Relaxed structures: Pnma CaTiO3(100) on Fd-3m Ca2Ta2O7(110)

2 cells of CaTiO3(100) on 1 of Ca2Ta2O7(110), with [010] along [1-10]; the film is strained by −2.9% and −3.4% in the plane and +2.4% along its normal. The learned potential PET-MAD placed the film on the substrate, for up to three pairs of terminations. DFT then relaxed up to 6 Å on each side of the interface, with the rest of the substrate held and the rest of the film rigid, and the same atoms of each slab alone.

The interface (48 Ca, 154 O, 20 Ta and 28 Ti atoms), relaxed in r2SCAN+rVV10:
250
Lattice="7.3624 0 0 0 10.412 0 0 0 51.84" pbc="T T F"
O 1.496 2.85 6.519
O 5.858 2.854 6.522
Ta 7.36 3.796 7.018
Ca 3.674 3.957 7.028
O 1.374 5.404 7.277
O 5.997 5.409 7.276
O 3.683 6.171 8.436
Ca 1.878 1.303 8.64
Ca 5.479 1.301 8.643
O 0.001 7.269 8.745
O 3.678 2.781 8.786
O 7.361 3.283 8.818
Ta 1.757 6.418 8.831
Ta 5.605 6.418 8.832
O 3.68 10.106 8.775
O 7.361 0.306 8.971
O 2.258 7.916 9.986
O 5.108 7.92 9.988
O 1.47 5.216 10.215
O 5.891 5.217 10.216
Ta 3.681 9.238 10.393
Ca 0 9.182 10.525
Ta 0 3.818 10.692
Ca 3.681 3.782 10.748
O 1.455 2.666 11.037
O 5.905 2.667 11.037
O 2.255 0.044 11.054
O 5.104 0.046 11.055
O 0 0.595 12.45
Ta 1.841 1.302 12.45
Ta 5.522 1.302 12.45
O 3.681 2.008 12.45
O 0 4.611 12.45
O 3.681 5.206 12.45
Ca 1.841 6.508 12.45
Ca 5.522 6.508 12.45
O 0 7.809 12.45
O 3.681 8.404 12.45
O 2.261 0 13.869
O 5.101 0 13.869
O 1.42 2.603 13.869
O 5.943 2.603 13.869
Ta 0 3.905 14.29
Ca 3.681 3.905 14.29
Ca 0 9.111 14.29
Ta 3.681 9.111 14.29
O 1.42 5.206 14.711
O 5.943 5.206 14.711
O 2.261 7.809 14.711
O 5.101 7.809 14.711
O 0 0 16.131
Ca 1.841 1.302 16.131
Ca 5.522 1.302 16.131
O 3.681 2.603 16.131
O 0 3.198 16.131
O 3.681 5.801 16.131
Ta 1.841 6.508 16.131
Ta 5.522 6.508 16.131
O 0 7.214 16.131
O 3.681 9.817 16.131
O 1.42 5.206 17.551
O 5.943 5.206 17.551
O 2.261 7.809 17.551
O 5.101 7.809 17.551
Ta 0 3.905 17.971
Ca 3.681 3.905 17.971
Ca 0 9.111 17.971
Ta 3.681 9.111 17.971
O 2.261 0 18.392
O 5.101 0 18.392
O 1.42 2.603 18.392
O 5.943 2.603 18.392
Ca 5.522 6.589 19.742
O 7.349 0.623 19.8
Ta 1.835 1.248 19.796
Ta 5.5 1.274 19.769
O 3.665 2.02 19.794
O 7.26 4.598 19.818
O 3.715 5.226 19.795
Ca 1.938 6.661 19.765
O 3.755 8.471 19.802
O 0.017 7.868 19.856
O 2.25 0.005 21.201
O 5.128 0.071 21.242
O 1.382 2.631 21.196
O 5.879 2.654 21.213
Ca 3.607 3.742 21.481
Ta 7.339 3.796 21.596
O 1.497 5.25 21.782
Ca 0.012 9.246 21.767
Ta 3.713 9.265 21.862
O 2.397 7.826 22.017
O 5.906 5.278 22.081
O 5.232 7.997 22.297
Ta 1.841 6.383 23.205
Ta 5.674 6.512 23.408
O 0.175 7.291 23.44
O 7.304 0.267 23.471
O 3.518 2.683 23.465
O 7.155 3.336 23.507
O 3.639 10.009 23.521
Ca 5.405 1.355 23.553
O 3.773 6.193 23.794
Ca 1.864 1.062 24.035
O 1.469 4.981 24.374
Ca 3.47 4.076 25.124
O 6.291 5.676 25.054
Ta 7.312 3.945 25.331
O 5.686 2.889 25.738
O 1.085 2.549 25.92
O 1.539 10.294 26.603
O 1.374 5.066 26.735
O 4.853 10.342 26.656
Ca 6.873 1.023 26.945
O 4.639 5.189 26.869
O 3.167 8.216 27.3
O 3.234 3.019 27.357
O 6.847 8.666 27.417
Ca 6.78 6.244 27.463
Ti 1.41 8.887 27.644
Ti 4.928 8.896 27.642
Ti 5.008 3.655 27.684
O 6.891 3.901 27.709
Ti 1.481 3.531 27.807
Ca 3.188 0.885 27.927
Ca 3.089 6.134 28.091
O 0.994 1.914 28.784
O 5.372 1.899 28.798
O 1.058 7.115 28.875
O 5.249 7.141 28.898
O 1.635 9.722 29.267
O 4.717 9.72 29.276
O 1.719 4.483 29.379
O 4.743 4.474 29.4
Ca 6.854 3.421 30.123
Ca 6.842 8.596 30.107
O 3.179 1.303 30.289
Ti 5.062 0.952 30.4
O 3.173 6.507 30.435
Ti 1.324 0.927 30.459
Ti 1.321 6.144 30.493
Ti 5.03 6.116 30.464
O 6.869 0.404 30.6
O 6.869 5.629 30.598
Ca 3.209 3.563 30.849
Ca 3.2 8.789 30.803
O 1.018 2.413 31.597
O 5.348 2.41 31.603
O 0.994 7.637 31.628
O 5.368 7.617 31.639
O 1.644 5.017 32.129
O 4.71 5.012 32.134
O 1.669 10.23 32.073
O 4.697 10.216 32.083
Ca 6.863 0.955 32.962
Ca 6.863 6.161 32.962
O 3.18 3.06 33.129
O 3.18 8.266 33.129
Ti 1.34 3.495 33.256
Ti 5.021 3.492 33.257
Ti 1.34 8.701 33.256
Ti 5.021 8.698 33.257
O 6.861 3.926 33.382
O 6.861 9.133 33.382
Ca 3.18 0.826 33.549
Ca 3.18 6.032 33.549
O 1.026 1.962 34.421
O 5.334 1.963 34.422
O 1.026 7.168 34.421
O 5.334 7.169 34.422
O 1.652 4.567 34.876
O 4.705 4.565 34.875
O 1.652 9.773 34.876
O 4.705 9.771 34.875
Ca 6.861 3.428 35.75
Ca 6.861 8.634 35.75
O 3.18 1.323 35.917
O 3.18 6.529 35.917
Ti 1.34 0.89 36.042
Ti 5.022 0.891 36.042
Ti 1.34 6.096 36.042
Ti 5.022 6.097 36.042
O 6.862 0.457 36.167
O 6.862 5.662 36.167
Ca 3.182 3.559 36.337
Ca 3.182 8.765 36.337
O 1.025 2.42 37.208
O 5.335 2.42 37.208
O 1.025 7.626 37.208
O 5.335 7.626 37.208
O 1.654 5.024 37.664
O 4.709 5.021 37.662
O 1.654 10.23 37.664
O 4.709 10.227 37.662
Ca 6.863 0.955 38.536
Ca 6.863 6.161 38.536
O 3.18 3.06 38.703
O 3.18 8.266 38.703
Ti 1.34 3.495 38.83
Ti 5.021 3.492 38.831
Ti 1.34 8.701 38.83
Ti 5.021 8.698 38.831
O 6.861 3.926 38.955
O 6.861 9.133 38.955
Ca 3.18 0.826 39.123
Ca 3.18 6.032 39.123
O 1.026 1.962 39.995
O 5.334 1.963 39.995
O 1.026 7.168 39.995
O 5.334 7.169 39.995
O 1.672 4.56 40.452
O 4.687 4.562 40.452
O 1.672 9.766 40.452
O 4.687 9.768 40.452
Ca 6.861 3.39 41.283
Ca 6.861 8.596 41.283
O 3.18 1.344 41.5
O 3.18 6.55 41.5
Ti 1.358 0.819 41.632
Ti 5.004 0.82 41.634
Ti 1.358 6.025 41.632
Ti 5.004 6.026 41.634
O 6.861 0.483 41.725
O 6.861 5.689 41.725
Ca 3.181 3.57 41.944
Ca 3.181 8.775 41.944
O 1.069 2.473 42.77
O 5.292 2.472 42.77
O 1.069 7.679 42.77
O 5.292 7.678 42.77
O 1.607 5.038 43.211
O 4.754 5.038 43.21
O 1.607 10.244 43.211
O 4.754 10.244 43.21
Ca 6.863 0.794 44.13
Ca 6.863 6 44.13
Ti 1.269 3.253 44.422
Ti 5.092 3.252 44.423
Ti 1.269 8.459 44.422
Ti 5.092 8.458 44.423
Ca 3.179 0.739 44.692
O 3.181 3.541 44.705
Ca 3.179 5.945 44.692
O 3.181 8.747 44.705
O 6.862 3.872 44.794
O 6.862 9.078 44.794
O 1.234 1.752 45.328
O 5.126 1.75 45.327
O 1.234 6.958 45.328
O 5.126 6.956 45.327

The strained slab of Pnma CaTiO3(100) alone (28 Ca, 84 O and 28 Ti atoms), relaxed in r2SCAN+rVV10:
140
Lattice="7.3624 0 0 0 10.412 0 0 0 32" pbc="T T F"
O 1.459 0.003 6.713
O 4.91 0.002 6.713
O 1.46 5.209 6.713
O 4.909 5.208 6.714
O 3.185 3.074 7.247
O 3.185 8.281 7.246
Ca 6.866 1.007 7.344
Ca 6.866 6.212 7.345
O 6.866 3.445 7.365
O 6.866 8.649 7.363
Ti 1.423 3.71 7.617
Ti 4.947 3.71 7.617
Ti 1.422 8.916 7.616
Ti 4.947 8.915 7.617
Ca 3.185 0.954 7.927
Ca 3.185 6.16 7.927
O 1.078 1.92 8.819
O 5.292 1.92 8.819
O 1.078 7.126 8.819
O 5.291 7.126 8.819
O 1.624 4.492 9.27
O 4.745 4.492 9.27
O 1.624 9.698 9.27
O 4.745 9.698 9.27
Ca 6.865 3.389 10.072
Ca 6.865 8.595 10.072
O 3.184 1.273 10.324
O 3.184 6.48 10.325
Ti 1.324 0.94 10.409
Ti 5.045 0.939 10.411
Ti 1.324 6.147 10.409
Ti 5.045 6.145 10.411
O 6.866 0.406 10.538
O 6.866 5.612 10.537
Ca 3.184 3.575 10.766
Ca 3.185 8.781 10.766
O 1.004 2.41 11.575
O 5.365 2.409 11.575
O 1.004 7.616 11.575
O 5.365 7.615 11.576
O 1.66 5.004 12.057
O 4.709 5.004 12.057
O 1.66 10.21 12.057
O 4.709 10.21 12.057
Ca 6.867 0.949 12.916
Ca 6.867 6.155 12.916
O 3.184 3.054 13.084
O 3.184 8.26 13.084
Ti 1.344 3.489 13.21
Ti 5.025 3.487 13.211
Ti 1.344 8.695 13.21
Ti 5.025 8.693 13.211
O 6.865 3.921 13.335
O 6.865 9.127 13.335
Ca 3.184 0.821 13.503
Ca 3.184 6.027 13.503
O 1.03 1.957 14.375
O 5.338 1.958 14.376
O 1.03 7.163 14.375
O 5.338 7.164 14.376
O 1.656 4.562 14.83
O 4.709 4.56 14.829
O 1.656 9.768 14.83
O 4.709 9.766 14.829
Ca 6.865 3.423 15.704
Ca 6.865 8.629 15.704
O 3.185 1.317 15.871
O 3.185 6.523 15.871
Ti 1.344 0.884 15.996
Ti 5.026 0.885 15.996
Ti 1.344 6.09 15.996
Ti 5.026 6.091 15.996
O 6.866 0.451 16.122
O 6.866 5.657 16.122
Ca 3.186 3.553 16.291
Ca 3.186 8.759 16.291
O 1.029 2.415 17.162
O 5.339 2.415 17.162
O 1.029 7.621 17.162
O 5.339 7.621 17.162
O 1.658 5.019 17.618
O 4.713 5.016 17.616
O 1.658 10.225 17.618
O 4.713 10.222 17.616
Ca 6.867 0.949 18.49
Ca 6.867 6.155 18.49
O 3.184 3.054 18.657
O 3.184 8.26 18.657
Ti 1.344 3.489 18.784
Ti 5.025 3.487 18.785
Ti 1.344 8.695 18.784
Ti 5.025 8.693 18.785
O 6.865 3.921 18.909
O 6.865 9.127 18.909
Ca 3.184 0.821 19.076
Ca 3.184 6.027 19.076
O 1.03 1.957 19.949
O 5.338 1.958 19.949
O 1.03 7.163 19.949
O 5.338 7.164 19.949
O 1.677 4.555 20.406
O 4.691 4.556 20.405
O 1.677 9.761 20.406
O 4.691 9.762 20.405
Ca 6.866 3.384 21.237
Ca 6.866 8.59 21.237
O 3.184 1.338 21.454
O 3.184 6.544 21.454
Ti 1.362 0.814 21.586
Ti 5.008 0.815 21.588
Ti 1.362 6.02 21.586
Ti 5.008 6.021 21.588
O 6.866 0.478 21.679
O 6.866 5.684 21.679
Ca 3.185 3.564 21.898
Ca 3.185 8.77 21.898
O 1.073 2.467 22.724
O 5.296 2.467 22.724
O 1.073 7.673 22.724
O 5.296 7.673 22.724
O 1.611 5.032 23.165
O 4.758 5.033 23.164
O 1.611 10.239 23.165
O 4.758 10.239 23.164
Ca 6.867 0.788 24.084
Ca 6.867 5.994 24.084
Ti 1.273 3.247 24.376
Ti 5.096 3.247 24.377
Ti 1.273 8.453 24.376
Ti 5.096 8.453 24.377
Ca 3.183 0.734 24.646
Ca 3.183 5.94 24.646
O 3.185 3.536 24.659
O 6.866 3.867 24.748
O 3.185 8.742 24.659
O 6.866 9.073 24.748
O 1.239 1.746 25.282
O 5.13 1.745 25.281
O 1.239 6.952 25.282
O 5.13 6.951 25.281
